Relaxed crystal structures

K2SrCdSb2 (Pmc21), relaxed in r2SCAN+rVV10:
{"group": "Pmc2_1", "cell": {"a": 4.942, "b": 9.827, "c": 8.185}, "sites": [["K", "2a", 0, 0.1616, 0], ["K", "2b", 0.5, 0.0761, 0.3141], ["Sr", "2a", 0, 0.4544, 0.343], ["Cd", "2b", 0.5, 0.3241, 0.6884], ["Sb", "2a", 0, 0.1844, 0.5904], ["Sb", "2b", 0.5, 0.3898, 0.0576]]}
